Relaxed surfaces of MoSnTi2Fe4 (P4/mmm)

Miller indices refer to the conventional cell with roughly a = 4.2 Å, c = 6.0 Å. A slab's termination, or an adsorbate's site, needn't be the most stable one. Unless it was free, the lattice is the bulk crystal's, which may come from another functional.

A (001) slab (16 Fe, 4 Mo, 4 Sn and 8 Ti atoms), relaxed in r2SCAN with the first 16 atoms held:
32
Lattice="5.9279 0 0 0 6.1288 0 0 0 25.3602" pbc="T T F"
Fe 1.482 1.532 10.227
Fe 4.446 1.532 10.227
Fe 1.482 4.597 10.227
Fe 4.446 4.597 10.227
Ti 0 0 11.863
Sn 2.964 0 11.863
Sn 0 3.064 11.863
Ti 2.964 3.064 11.863
Fe 1.482 1.532 13.498
Fe 4.446 1.532 13.498
Fe 1.482 4.597 13.498
Fe 4.446 4.597 13.498
Mo 0 0 14.936
Ti 2.964 0 14.936
Ti 0 3.064 14.936
Mo 2.964 3.064 14.936
Fe 1.482 1.532 7.372
Fe 4.446 1.532 7.372
Fe 1.482 4.597 7.372
Fe 4.446 4.597 7.372
Mo 0 0 8.698
Mo 2.964 3.064 8.698
Ti 2.964 0 8.826
Ti 0 3.064 8.826
Fe 1.482 1.532 16.418
Fe 4.446 1.532 16.418
Fe 1.482 4.597 16.418
Fe 4.446 4.597 16.418
Ti 0 0 17.908
Ti 2.964 3.064 17.908
Sn 2.964 0 18.102
Sn 0 3.064 18.102

A (100) slab (24 Fe, 6 Mo, 6 Sn and 12 Ti atoms), relaxed in r2SCAN with the first 16 atoms held:
48
Lattice="6.1476 0 0 0 8.5265 0 0 0 25.3523" pbc="T T F"
Mo 0 0.284 11.611
Ti 3.074 0.284 11.611
Fe 1.439 2.416 11.611
Fe 4.709 2.416 11.611
Mo 0 4.547 11.611
Ti 3.074 4.547 11.611
Fe 1.439 6.679 11.611
Fe 4.709 6.679 11.611
Fe 1.439 0.355 13.741
Fe 4.709 0.355 13.741
Ti 0 2.487 13.741
Sn 3.074 2.487 13.741
Fe 1.439 4.618 13.741
Fe 4.709 4.618 13.741
Ti 0 6.75 13.741
Sn 3.074 6.75 13.741
Mo 0 0.232 7.325
Mo 0 4.495 7.325
Ti 3.074 0.149 7.366
Fe 1.414 2.296 7.354
Fe 4.734 2.296 7.354
Ti 3.074 4.412 7.366
Fe 1.414 6.559 7.354
Fe 4.734 6.559 7.354
Fe 1.436 0.21 9.445
Fe 4.712 0.21 9.445
Ti 0 2.367 9.435
Fe 1.436 4.473 9.445
Fe 4.712 4.473 9.445
Ti 0 6.63 9.435
Sn 3.074 2.347 9.51
Sn 3.074 6.61 9.51
Mo 0 0.444 15.893
Ti 3.074 0.407 15.885
Fe 1.424 2.574 15.911
Fe 4.724 2.574 15.911
Mo 0 4.707 15.893
Ti 3.074 4.67 15.885
Fe 1.424 6.837 15.911
Fe 4.724 6.837 15.911
Fe 1.497 0.421 17.805
Fe 4.65 0.421 17.805
Fe 1.497 4.684 17.805
Fe 4.65 4.684 17.805
Ti 0 2.593 18.016
Ti 0 6.856 18.016
Sn 3.074 2.569 18.167
Sn 3.074 6.833 18.167

A (112) slab (24 Fe, 6 Mo, 6 Sn and 12 Ti atoms, net moment 0.1 μB), relaxed in r2SCAN:
48
Lattice="5.9279 0 0 0 8.6807 0 0 0 25.6895" pbc="T T F"
Sn 2.966 2.234 7.263
Ti 5.927 6.629 7.327
Ti 0.006 2.115 7.543
Mo 2.964 6.451 7.467
Fe 1.597 8.608 7.452
Fe 4.33 8.604 7.453
Fe 1.451 4.45 7.573
Fe 4.475 4.454 7.573
Mo 5.927 4.364 9.546
Fe 1.483 6.447 9.466
Fe 4.444 6.448 9.468
Ti 2.964 0.026 9.583
Sn 5.927 0.009 9.627
Fe 1.486 2.233 9.62
Fe 4.438 2.232 9.625
Ti 2.964 4.302 9.624
Ti 0 2.213 11.734
Fe 1.489 4.291 11.69
Fe 4.439 4.293 11.691
Mo 2.965 2.173 11.772
Ti -0.001 6.514 11.776
Sn 2.963 6.53 11.765
Fe 1.48 0.089 11.851
Fe 4.449 0.087 11.852
Fe 1.484 2.128 13.839
Fe 4.443 2.13 13.838
Mo 5.927 0.044 13.917
Sn 0.001 4.367 13.924
Ti 2.964 4.383 13.913
Ti 2.964 0.004 13.955
Fe 1.475 6.606 14
Fe 4.453 6.605 13.999
Ti 0 2.191 16.106
Sn 2.965 2.208 16.063
Mo 2.965 6.533 16.144
Ti 0 6.596 16.066
Fe 1.478 8.665 16.069
Fe 4.454 8.665 16.065
Fe 4.447 4.45 16.222
Fe 1.481 4.451 16.223
Ti 2.958 0.102 18.147
Fe 1.513 6.447 18.117
Fe 4.417 6.444 18.117
Fe 1.367 2.29 18.238
Fe 4.562 2.293 18.237
Mo 0 4.446 18.222
Ti 2.965 4.268 18.363
Sn 5.926 8.664 18.427

A (113) slab (48 Fe, 12 Mo, 12 Sn and 24 Ti atoms, net moment 1 μB), relaxed in r2SCAN:
96
Lattice="5.9279 0 0 0 22.1185 0 0 0 24.9206" pbc="T T F"
Sn 3.007 1.722 7.284
Ti 0.086 1.719 7.54
Fe 1.48 14.837 7.919
Fe 4.436 14.856 7.918
Fe 1.455 3.853 7.967
Fe 4.441 3.902 7.982
Ti 5.92 6.072 8.144
Mo 2.963 5.871 8.236
Ti 2.961 17.107 8.171
Mo 5.925 16.841 8.265
Fe 1.588 7.994 8.643
Fe 4.339 7.967 8.643
Fe 1.38 19.006 8.58
Fe 4.526 19.029 8.592
Sn 2.988 10.258 8.913
Sn 5.925 21.275 8.944
Ti 2.982 21.282 9.014
Ti 0.046 10.124 9.159
Fe 1.486 12.408 9.493
Fe 4.428 12.434 9.523
Fe 1.454 1.335 9.552
Fe 4.404 1.296 9.594
Mo 5.914 3.42 9.894
Mo 2.958 14.486 9.859
Ti 2.965 3.366 9.959
Ti 5.923 14.449 9.96
Fe 1.48 5.492 10.199
Fe 4.452 5.502 10.213
Fe 1.486 16.565 10.215
Fe 4.434 16.568 10.213
Ti 5.923 18.743 10.724
Sn 0.004 7.667 10.8
Ti 2.971 7.674 10.761
Sn 2.955 18.764 10.766
Fe 1.469 9.871 11.237
Fe 4.444 20.936 11.222
Fe 1.478 20.953 11.229
Fe 4.431 9.856 11.28
Mo 2.964 0.851 11.635
Ti 5.925 0.88 11.611
Ti 2.942 11.936 11.566
Mo 5.907 11.936 11.552
Fe 1.472 14.003 11.949
Fe 1.491 2.934 11.974
Fe 4.446 2.947 11.979
Fe 4.437 14.019 11.95
Ti 0.001 5.109 12.461
Sn 2.964 5.116 12.454
Sn 0 16.196 12.467
Ti 2.963 16.203 12.46
Fe 1.473 18.378 12.947
Fe 4.446 18.364 12.942
Fe 1.492 7.308 12.971
Fe 4.455 7.292 12.97
Ti 2.967 20.431 13.309
Mo 0 20.461 13.286
Ti 0.022 9.375 13.355
Mo 2.985 9.376 13.369
Fe 4.461 11.455 13.64
Fe 1.486 0.358 13.692
Fe 4.448 0.375 13.698
Fe 1.494 11.44 13.684
Sn 2.96 13.645 14.121
Sn 0.008 2.547 14.155
Ti 2.969 2.568 14.196
Ti 5.921 13.637 14.159
Fe 1.478 4.746 14.706
Fe 4.457 4.743 14.707
Fe 1.484 15.819 14.722
Fe 4.44 15.809 14.708
Ti 2.969 6.863 14.96
Mo 2.978 17.891 15.027
Ti 5.927 17.945 14.962
Mo 0.005 6.825 15.062
Fe 4.488 20.016 15.327
Fe 1.478 8.903 15.428
Fe 4.464 8.877 15.398
Fe 1.51 19.977 15.369
Ti 2.918 11.188 15.761
Ti 5.909 0.029 15.907
Sn 2.967 0.036 15.977
Sn 5.904 11.053 16.008
Fe 1.584 2.305 16.341
Fe 4.366 2.282 16.329
Fe 1.376 13.317 16.277
Fe 4.553 13.344 16.278
Ti 0.003 4.204 16.75
Mo 2.967 4.47 16.656
Mo 0.001 15.44 16.685
Ti 2.972 15.239 16.777
Fe 4.451 17.41 16.938
Fe 1.484 6.475 17.002
Fe 4.456 6.456 17.003
Fe 1.509 17.458 16.954
Ti 2.878 19.592 17.381
Sn 5.885 19.589 17.636

A (102) slab (40 Fe, 10 Mo, 10 Sn and 20 Ti atoms, net moment 4.1 μB), relaxed in r2SCAN:
80
Lattice="8.5265 0 0 0.284 10.5078 0 0 0 27.3235" pbc="T T F"
Mo 8.625 6.886 7.535
Fe 8.686 9.412 7.624
Ti 8.46 1.675 7.7
Fe 8.574 4.474 7.659
Sn 2.136 0.029 8.539
Sn 6.169 0.094 8.519
Ti 2.329 5.388 8.648
Fe 6.807 7.942 8.629
Ti 6.322 5.362 8.663
Fe 2.136 7.88 8.667
Fe 2.096 2.721 8.805
Fe 6.316 2.791 8.868
Fe 8.6 6.096 9.824
Fe 4.168 1.082 9.906
Mo 4.225 3.631 9.887
Mo 8.506 3.573 9.873
Fe 4.304 6.135 9.934
Ti 4.393 8.813 9.872
Fe 8.44 0.96 9.996
Ti 8.679 8.825 9.976
Fe 2.117 4.448 11.064
Fe 6.397 4.471 11.066
Ti 2.064 1.87 11.163
Ti 6.294 1.882 11.153
Sn 2.198 7.12 11.211
Sn 6.465 7.127 11.186
Fe 2.313 9.818 11.23
Fe 6.526 9.816 11.207
Fe 4.194 2.713 12.301
Fe 8.453 2.687 12.342
Mo 4.135 0.142 12.384
Mo 8.391 0.131 12.422
Ti 4.267 5.401 12.398
Ti 8.52 5.372 12.414
Fe 4.344 8.094 12.463
Fe 8.594 8.066 12.544
Fe 2 0.976 13.565
Fe 6.243 0.978 13.558
Sn 2.07 3.664 13.664
Sn 6.314 3.67 13.66
Ti 2.223 8.923 13.664
Ti 6.446 8.919 13.659
Fe 2.142 6.356 13.765
Fe 6.384 6.359 13.759
Fe 8.601 9.776 14.78
Ti 4.118 1.934 14.926
Ti 8.391 1.962 14.909
Mo 4.25 7.192 14.939
Mo 8.52 7.203 14.902
Fe 4.325 9.749 14.86
Fe 4.191 4.621 15.023
Fe 8.458 4.647 14.982
Sn 1.92 0.207 16.137
Sn 6.187 0.214 16.112
Fe 2.142 8.026 16.116
Fe 6.355 8.024 16.094
Ti 2.09 5.453 16.17
Ti 6.32 5.465 16.161
Fe 1.988 2.863 16.257
Fe 6.267 2.887 16.26
Fe 8.471 6.375 17.327
Ti 8.516 9.018 17.347
Fe 4.08 1.2 17.39
Mo 4.16 3.703 17.437
Fe 4.216 6.253 17.417
Fe 8.311 1.238 17.499
Mo 8.405 3.762 17.451
Ti 4.276 9.03 17.451
Fe 2.068 4.543 18.455
Fe 6.289 4.613 18.518
Ti 6.055 1.947 18.675
Ti 2.063 1.972 18.661
Fe 1.862 9.9 18.694
Fe 6.533 9.962 18.657
Sn 2.215 7.241 18.804
Sn 6.248 7.305 18.784
Ti 8.451 5.659 19.623
Fe 8.337 2.86 19.665
Fe 8.509 8.43 19.699
Mo 8.286 0.449 19.789

A (103) slab (48 Fe, 12 Mo, 12 Sn and 24 Ti atoms, net moment 0.4 μB), relaxed in r2SCAN:
96
Lattice="8.5265 0 0 -3.8373 14.1842 0 0 0 25.7804" pbc="T T F"
Sn -1.824 13.559 7.309
Mo 0.212 6.293 7.5
Fe 4.416 6.642 7.838
Fe 0.185 8.689 7.902
Fe 6.365 1.928 7.989
Fe 2.116 1.969 8.016
Ti 2.289 4.559 8.327
Ti 6.372 4.533 8.382
Ti 0.121 11.678 8.388
Ti 4.605 11.784 8.396
Fe -1.698 7.1 8.589
Fe 2.164 7.077 8.72
Fe 4.204 0.056 8.786
Fe 8.408 0.076 8.798
Sn 2.379 9.776 9.024
Mo -0.01 2.674 9.125
Sn -1.987 9.713 9.096
Mo 4.232 2.622 9.151
Fe 0.072 5.126 9.565
Fe 4.278 5.064 9.617
Fe 2.468 12.442 9.64
Fe -1.833 12.34 9.749
Ti 2.05 0.753 10.123
Ti 6.311 0.788 10.138
Ti 4.398 7.843 10.056
Ti 0.145 7.81 10.178
Fe 2.127 3.306 10.494
Fe 6.417 3.33 10.502
Fe 0.209 10.451 10.635
Fe 4.481 10.467 10.626
Mo 0.306 13.006 11.011
Mo 4.545 13.018 11.031
Sn 2.2 5.909 11.101
Sn 6.446 5.933 11.059
Fe -0.058 1.396 11.365
Fe 4.198 1.378 11.395
Fe -1.984 8.565 11.576
Fe 2.298 8.569 11.566
Ti 2.346 11.068 11.944
Ti -0.013 3.989 11.981
Ti 4.267 3.999 11.957
Ti -1.922 11.087 11.965
Fe -1.844 13.622 12.324
Fe 2.415 13.617 12.293
Fe 4.335 6.653 12.523
Fe 0.067 6.62 12.574
Sn 2.059 2.074 12.886
Sn 6.326 2.079 12.894
Mo 0.138 9.174 12.903
Mo 4.41 9.163 12.878
Fe 4.481 11.717 13.207
Fe 0.213 11.685 13.257
Fe 2.132 4.721 13.487
Fe 6.391 4.716 13.457
Ti 4.118 0.155 13.823
Ti 8.398 0.165 13.8
Ti 2.201 7.27 13.837
Ti 6.469 7.251 13.815
Fe -1.996 9.773 14.204
Fe 2.249 9.769 14.214
Fe -0.084 2.758 14.415
Fe 4.187 2.776 14.386
Mo 0.002 5.32 14.749
Sn -1.899 12.404 14.721
Sn 2.347 12.428 14.679
Mo 4.241 5.332 14.769
Fe 4.339 7.887 15.145
Fe 0.067 7.871 15.154
Fe 1.968 0.823 15.279
Fe 6.257 0.848 15.286
Ti 2.073 3.366 15.643
Ti 4.402 10.527 15.603
Ti 6.335 3.401 15.657
Ti 0.15 10.494 15.724
Fe 6.38 5.998 16.032
Fe 2.08 5.895 16.14
Fe 4.475 13.212 16.215
Fe 0.269 13.274 16.163
Mo 4.152 1.531 16.629
Mo -0.132 1.479 16.655
Sn -1.992 8.625 16.685
Sn 2.169 8.562 16.756
Fe -0.023 4.078 16.982
Fe 4.181 4.097 16.994
Fe 2.383 11.26 17.061
Fe -2.281 11.237 17.191
Ti -0.057 6.554 17.385
Ti 4.426 6.659 17.392
Ti -1.824 13.805 17.399
Ti 2.258 13.778 17.453
Fe 2.02 2.225 17.792
Fe 6.269 2.184 17.764
Fe 4.363 9.649 17.879
Fe 0.131 11.696 17.942
Mo 4.335 12.045 18.28
Sn 6.372 4.778 18.472
